Relaxed structures: P63/mmc AuSn(10-11) on Fm-3m PbS(100)

3 cells of AuSn(10-11) on 5 of PbS(100), with [01-1-1] along [01-3]; the film is strained by +2.2% and −1.2% in the plane and −0.5% along its normal. The learned potential PET-MAD placed the film on the substrate, for up to three pairs of terminations. DFT then relaxed up to 6 Å on each side of the interface, with the rest of the substrate held and the rest of the film rigid, and the same atoms of each slab alone.

The strained slab of P63/mmc AuSn(10-11) alone (24 Au and 24 Sn atoms), relaxed in r2SCAN+rVV10:
48
Lattice="4.2033 8.4066 0 -8.4066 4.2033 0 0 0 24" pbc="T T F"
Au -4.204 5.394 6.761
Au -5.605 9.597 6.762
Au 1.4 9.597 6.761
Sn -0.412 1.988 7.425
Sn -1.813 6.191 7.425
Sn -3.214 10.395 7.425
Au -6.602 4.595 7.859
Au 0.404 4.595 7.859
Au -0.998 8.798 7.859
Sn -4.258 3.041 8.067
Sn -5.659 7.244 8.067
Sn 1.346 7.244 8.067
Au -1.815 3.857 9.325
Au -3.216 8.06 9.325
Au 3.79 8.06 9.325
Sn -6.454 4.647 10.737
Sn 0.551 4.647 10.737
Sn -0.85 8.85 10.737
Au -4.021 3.122 10.895
Au -5.422 7.325 10.895
Au 1.583 7.325 10.895
Sn -1.579 1.6 11.046
Sn -2.98 5.803 11.047
Sn -4.381 10.007 11.046
Au 0.782 2.39 12.456
Au -0.619 6.593 12.456
Au -2.02 10.797 12.456
Sn -3.878 3.161 13.863
Sn -5.279 7.364 13.863
Sn 1.726 7.364 13.863
Au -1.453 1.639 14.011
Au -2.854 5.843 14.011
Au -4.255 10.046 14.011
Sn -7.447 4.316 14.172
Sn -0.441 4.316 14.172
Sn -1.842 8.519 14.172
Au -5.101 5.087 15.605
Au 1.904 5.087 15.605
Au 0.503 9.29 15.605
Sn -1.34 1.65 16.931
Sn -2.741 5.853 16.931
Sn -4.142 10.056 16.931
Au -7.56 4.249 16.974
Au -0.554 4.249 16.974
Au -1.955 8.453 16.974
Sn -5.1 2.748 17.269
Sn -6.501 6.952 17.269
Sn 0.504 6.952 17.269

The interface (24 Au, 40 Pb, 40 S and 24 Sn atoms), relaxed in r2SCAN+rVV10:
128
Lattice="4.2033 8.4066 0 -8.4066 4.2033 0 0 0 48" pbc="T T F"
Pb -2.097 2.104 6.97
S -8.4 4.211 7.016
S -4.197 4.211 7.016
S 0.006 4.211 7.016
Pb -6.3 6.307 6.97
Pb -2.097 6.307 6.97
Pb 2.106 6.307 6.97
S -4.197 8.414 7.016
S 0.006 8.414 7.016
Pb -2.097 10.511 6.97
S -2.096 2.099 9.747
S -6.3 6.302 9.747
S -2.096 6.302 9.747
S 2.107 6.302 9.747
S -2.096 10.505 9.747
Pb -4.201 4.201 9.791
Pb 0.003 4.201 9.791
Pb -4.201 8.404 9.791
Pb 0.003 8.404 9.791
Pb -4.201 12.607 9.791
S 0 0 12.9
Pb -2.102 2.102 12.9
S -4.203 4.203 12.9
S 0 4.203 12.9
Pb -6.305 6.305 12.9
Pb -2.102 6.305 12.9
Pb 2.102 6.305 12.9
S -4.203 8.407 12.9
S 0 8.407 12.9
Pb -2.102 10.508 12.9
Pb 0 0 15.872
S -2.102 2.102 15.872
Pb -4.203 4.203 15.872
Pb 0 4.203 15.872
S -6.305 6.305 15.872
S -2.102 6.305 15.872
S 2.102 6.305 15.872
Pb -4.203 8.407 15.872
Pb 0 8.407 15.872
S -2.102 10.508 15.872
S 0 0 18.845
Pb -2.102 2.102 18.845
S -4.203 4.203 18.845
S 0 4.203 18.845
Pb -6.305 6.305 18.845
Pb -2.102 6.305 18.845
Pb 2.102 6.305 18.845
S -4.203 8.407 18.845
S 0 8.407 18.845
Pb -2.102 10.508 18.845
Pb 0 0 21.817
S -2.102 2.102 21.817
Pb -4.203 4.203 21.817
Pb 0 4.203 21.817
S -6.305 6.305 21.817
S -2.102 6.305 21.817
S 2.102 6.305 21.817
Pb -4.203 8.407 21.817
Pb 0 8.407 21.817
S -2.102 10.508 21.817
S -0.005 0.002 24.784
Pb -2.089 2.093 24.776
S -4.203 4.209 24.8
S 0.004 4.218 24.824
Pb -2.079 6.311 24.758
Pb 2.127 6.28 24.819
S -4.201 8.437 24.8
Pb -2.108 10.524 24.789
Pb -6.333 6.344 24.851
S 0.015 8.426 24.853
S -2.063 6.315 27.534
S -2.157 2.095 27.749
Pb -4.223 4.277 27.667
S -6.317 6.341 27.731
Pb -8.361 4.245 27.821
Pb -4.105 8.312 27.801
Pb -0.039 8.341 27.79
S -2.042 10.582 27.769
Pb -0.083 4.241 27.875
S 2.105 6.242 27.911
Sn -2.343 1.712 30.426
Sn -3.928 5.791 30.543
Sn 2.927 5.863 30.496
Sn -2.062 10.984 30.563
Au -1.327 4.356 30.826
Au 4.144 8.415 30.791
Au -3.089 8.488 30.777
Sn 0.826 2.604 30.878
Sn -0.766 7.024 30.861
Au -3.997 3.415 31.99
Au 1.64 7.697 32.164
Au -5.363 7.661 32.272
Sn -1.701 4.249 33.58
Sn -3 8.484 33.592
Sn 3.994 8.451 33.594
Au -0.585 6.97 33.744
Au 0.79 2.75 33.768
Au -1.927 11.163 33.78
Sn -5.094 5.375 33.904
Sn 0.472 9.648 33.916
Sn 1.819 5.428 33.989
Au -1.365 2.01 35.323
Au -2.766 6.214 35.323
Au -4.167 10.417 35.323
Sn 1.006 2.796 36.667
Sn -0.395 6.999 36.667
Sn -1.796 11.202 36.667
Au -4.98 5.476 36.876
Au 2.026 5.476 36.876
Au 0.625 9.679 36.876
Sn -2.587 3.938 37.036
Sn -3.988 8.141 37.036
Sn 3.017 8.141 37.036
Au -7.232 4.719 38.38
Au -0.227 4.719 38.38
Au -1.628 8.922 38.38
Sn -4.782 5.523 39.696
Sn 2.224 5.523 39.696
Sn 0.823 9.726 39.696
Au -2.416 3.978 39.947
Au -3.817 8.181 39.947
Au 3.188 8.181 39.947
Sn -0.163 2.399 40.223
Sn -1.564 6.602 40.223
Sn -2.965 10.806 40.223
Au -4.818 3.173 41.074
Au -6.219 7.377 41.074
Au 0.787 7.377 41.074

The strained slab of P63/mmc AuSn(10-11) alone (24 Au and 24 Sn atoms), relaxed in r2SCAN+rVV10:
48
Lattice="4.2033 8.4066 0 -8.4066 4.2033 0 0 0 24" pbc="T T F"
Sn -2.581 1.676 6.635
Sn -3.982 5.879 6.635
Sn -5.383 10.083 6.635
Au -0.132 0.184 7.056
Sn 0.632 2.773 7.08
Au -1.533 4.387 7.056
Sn -0.769 6.977 7.081
Au -2.934 8.591 7.056
Sn -2.17 11.18 7.08
Au -4 3.525 8.295
Au -5.401 7.728 8.294
Au 1.604 7.728 8.294
Sn -1.681 4.278 9.812
Sn -3.082 8.481 9.812
Sn 3.924 8.482 9.812
Au 0.793 2.782 9.95
Au -0.608 6.985 9.95
Au -2.009 11.189 9.949
Sn -5.145 5.476 10.072
Sn 1.86 5.476 10.071
Sn 0.459 9.679 10.072
Au -1.398 2.028 11.531
Au -2.8 6.231 11.531
Au -4.201 10.434 11.531
Sn 0.972 2.813 12.875
Sn -0.429 7.016 12.875
Sn -1.83 11.22 12.875
Au -5.014 5.493 13.084
Au 1.992 5.493 13.084
Au 0.591 9.696 13.084
Sn -2.621 3.955 13.244
Sn -4.022 8.159 13.244
Sn 2.984 8.159 13.244
Au -7.266 4.736 14.588
Au -0.26 4.736 14.588
Au -1.662 8.939 14.588
Sn -4.815 5.54 15.904
Sn 2.19 5.54 15.904
Sn 0.789 9.743 15.904
Au -2.45 3.995 16.155
Au -3.851 8.198 16.155
Au 3.154 8.198 16.155
Sn -0.197 2.416 16.431
Sn -1.598 6.619 16.431
Sn -2.999 10.823 16.431
Au -4.851 3.19 17.282
Au -6.253 7.394 17.282
Au 0.753 7.394 17.282
